Relaxed surfaces of ScFeCo2 (Fm-3m)

Miller indices refer to the conventional cell with roughly a = 6.0 Å. A slab's termination, or an adsorbate's site, needn't be the most stable one. Unless it was free, the lattice is the bulk crystal's, which may come from another functional.

A (110) slab (8 Co, 4 Fe and 4 Sc atoms, net moment 18.5 μB), relaxed in RPBE:
16
Lattice="4.2672 0 0 0 6.0348 0 0 0 21.3009" pbc="T T F"
Sc 0 0 7.148
Co 2.134 1.679 7.631
Fe 0 3.017 7.587
Co 2.134 4.356 7.631
Fe 2.134 0 9.421
Co 0 1.433 9.427
Co 0 4.602 9.427
Sc 2.134 3.017 9.741
Sc 0 0 11.56
Co 2.134 1.584 11.874
Fe 0 3.017 11.88
Co 2.134 4.451 11.874
Fe 2.134 0 13.714
Co 0 1.339 13.67
Co 0 4.696 13.67
Sc 2.134 3.017 14.153

A (110) slab with H added as an adsorbate (16 Co, 8 Fe, 1 H and 8 Sc atoms, net moment 36.4 μB), relaxed in RPBE with the first 16 atoms held:
33
Lattice="4.2672 6.0348 0 -4.2672 6.0348 0 0 0 21.3009" pbc="T T F"
Sc 0 0 5.898
Sc 0 6.035 5.898
Fe 0 3.017 6.337
Fe 0 9.052 6.337
Co -2.134 4.356 6.381
Co 2.134 4.356 6.381
Co -2.134 7.713 6.381
Co 2.134 7.713 6.381
Co 0 1.433 8.177
Co 0 4.602 8.177
Fe -2.134 6.035 8.171
Fe 2.134 6.035 8.171
Co 0 7.468 8.177
Co 0 10.636 8.177
Sc -2.134 3.017 8.491
Sc 2.134 3.017 8.491
Sc -0.003 6.035 10.307
Sc 4.263 6.035 10.307
Fe -0.005 3.012 10.63
Co 2.133 4.448 10.629
Co -2.136 4.451 10.625
Co -2.136 7.619 10.625
Co 2.133 7.621 10.629
Fe -0.005 9.057 10.63
Co -0.007 1.333 12.42
Co -0.013 4.688 12.416
Co -0.013 7.382 12.416
Co -0.007 10.737 12.42
Fe -2.116 6.035 12.483
Fe 2.09 6.035 12.468
Sc 2.131 3.016 12.898
Sc 2.131 9.054 12.898
H -3.731 6.035 13.395

A (110) slab with H added as an adsorbate (16 Co, 8 Fe, 1 H and 8 Sc atoms, net moment 36.8 μB), relaxed in RPBE with the first 16 atoms held:
33
Lattice="4.2672 6.0348 0 -4.2672 6.0348 0 0 0 21.3009" pbc="T T F"
Sc 0 0 5.898
Sc 0 6.035 5.898
Fe 0 3.017 6.337
Fe 0 9.052 6.337
Co -2.134 4.356 6.381
Co 2.134 4.356 6.381
Co -2.134 7.713 6.381
Co 2.134 7.713 6.381
Co 0 1.433 8.177
Co 0 4.602 8.177
Fe -2.134 6.035 8.171
Fe 2.134 6.035 8.171
Co 0 7.468 8.177
Co 0 10.636 8.177
Sc -2.134 3.017 8.491
Sc 2.134 3.017 8.491
Sc -0.004 6.043 10.308
Sc 4.262 6.034 10.317
Fe -0.012 3.024 10.619
Co -2.138 4.462 10.637
Co 2.12 4.453 10.622
Co -2.143 7.616 10.611
Co 2.142 7.624 10.638
Fe -0.006 9.059 10.632
Co -0.039 4.704 12.411
Co -0.008 7.386 12.414
Co -0.031 10.695 12.414
Co -0.042 1.352 12.451
Fe -2.155 6.04 12.495
Fe 2.107 6.029 12.463
Sc 2.094 2.989 12.896
Sc 2.131 9.046 12.911
H -3.152 7.126 13.595

A (110) slab with H added as an adsorbate (16 Co, 8 Fe, 1 H and 8 Sc atoms, net moment 36.4 μB), relaxed in RPBE with the first 16 atoms held:
33
Lattice="4.2672 6.0348 0 -4.2672 6.0348 0 0 0 21.3009" pbc="T T F"
Sc 0 0 5.898
Sc 0 6.035 5.898
Fe 0 3.017 6.337
Fe 0 9.052 6.337
Co -2.134 4.356 6.381
Co 2.134 4.356 6.381
Co -2.134 7.713 6.381
Co 2.134 7.713 6.381
Co 0 1.433 8.177
Co 0 4.602 8.177
Fe -2.134 6.035 8.171
Fe 2.134 6.035 8.171
Co 0 7.468 8.177
Co 0 10.636 8.177
Sc -2.134 3.017 8.491
Sc 2.134 3.017 8.491
Sc 0 0 10.311
Sc 0 6.035 10.305
Fe 0 3.013 10.618
Co -2.133 4.45 10.626
Co 2.133 4.45 10.626
Co -2.134 7.619 10.626
Co 2.134 7.619 10.626
Fe 0 9.056 10.618
Co 0 1.343 12.416
Co 0 4.679 12.401
Co 0 7.39 12.401
Co 0 10.726 12.416
Fe -2.145 6.035 12.486
Fe 2.145 6.035 12.486
Sc -2.133 3.017 12.898
Sc 2.133 3.017 12.898
H 0 6.034 13.425

A (110) slab with S added as an adsorbate (16 Co, 8 Fe, 1 S and 8 Sc atoms, net moment 38.3 μB), relaxed in RPBE with the first 16 atoms held:
33
Lattice="4.2672 6.0348 0 -4.2672 6.0348 0 0 0 21.3009" pbc="T T F"
Sc 0 0 5.898
Sc 0 6.035 5.898
Fe 0 3.017 6.337
Fe 0 9.052 6.337
Co -2.134 4.356 6.381
Co 2.134 4.356 6.381
Co -2.134 7.713 6.381
Co 2.134 7.713 6.381
Co 0 1.433 8.177
Co 0 4.602 8.177
Fe -2.134 6.035 8.171
Fe 2.134 6.035 8.171
Co 0 7.468 8.177
Co 0 10.636 8.177
Sc -2.134 3.017 8.491
Sc 2.134 3.017 8.491
Sc 0 0.004 10.303
Sc 0 6.03 10.303
Fe 0 3.017 10.599
Co -2.123 4.442 10.642
Co 2.123 4.442 10.642
Co -2.144 7.627 10.642
Co 2.144 7.627 10.642
Fe 0 9.052 10.637
Fe -2.134 6.035 12.447
Fe 2.134 6.035 12.447
Co 0 7.318 12.398
Co 0 10.786 12.398
Co 0 1.399 12.572
Co 0 4.636 12.572
Sc -2.02 9.052 12.981
Sc 2.02 9.052 12.981
S 0 3.017 14.209

A (110) slab with S added as an adsorbate (16 Co, 8 Fe, 1 S and 8 Sc atoms, net moment 37.2 μB), relaxed in RPBE with the first 16 atoms held:
33
Lattice="4.2672 6.0348 0 -4.2672 6.0348 0 0 0 21.3009" pbc="T T F"
Sc 0 0 5.898
Sc 0 6.035 5.898
Fe 0 3.017 6.337
Fe 0 9.052 6.337
Co -2.134 4.356 6.381
Co 2.134 4.356 6.381
Co -2.134 7.713 6.381
Co 2.134 7.713 6.381
Co 0 1.433 8.177
Co 0 4.602 8.177
Fe -2.134 6.035 8.171
Fe 2.134 6.035 8.171
Co 0 7.468 8.177
Co 0 10.636 8.177
Sc -2.134 3.017 8.491
Sc 2.134 3.017 8.491
Sc 0 0 10.312
Sc 0 6.035 10.308
Fe 0 3.04 10.584
Co -2.151 4.46 10.628
Co 2.151 4.46 10.628
Co -2.151 7.61 10.628
Co 2.151 7.61 10.628
Fe 0 9.029 10.584
Co 0 1.464 12.423
Co 0 4.688 12.395
Co 0 7.381 12.395
Co 0 10.605 12.423
Fe -2.112 6.035 12.524
Fe 2.112 6.035 12.524
Sc -2.134 3.017 12.905
Sc 2.134 3.017 12.905
S 0 0 14.039

A (110) slab (16 Co, 8 Fe and 8 Sc atoms, net moment 36.8 μB), relaxed in RPBE with the first 16 atoms held:
32
Lattice="4.2672 6.0348 0 -4.2672 6.0348 0 0 0 21.3009" pbc="T T F"
Sc 0 0 5.898
Sc 0 6.035 5.898
Fe 0 3.017 6.337
Fe 0 9.052 6.337
Co -2.134 4.356 6.381
Co 2.134 4.356 6.381
Co -2.134 7.713 6.381
Co 2.134 7.713 6.381
Co 0 1.433 8.177
Co 0 4.602 8.177
Fe -2.134 6.035 8.171
Fe 2.134 6.035 8.171
Co 0 7.468 8.177
Co 0 10.636 8.177
Sc -2.134 3.017 8.491
Sc 2.134 3.017 8.491
Sc 0 0 10.309
Sc 0 6.035 10.309
Fe 0 3.017 10.635
Co -2.134 4.446 10.627
Co 2.134 4.446 10.627
Co -2.133 7.624 10.627
Co 2.133 7.624 10.627
Fe 0 9.052 10.632
Co 0 1.338 12.416
Co 0 4.696 12.416
Co 0 7.374 12.414
Co 0 10.731 12.414
Fe -2.134 6.035 12.458
Fe 2.134 6.035 12.458
Sc -2.132 9.052 12.908
Sc 2.132 9.052 12.908
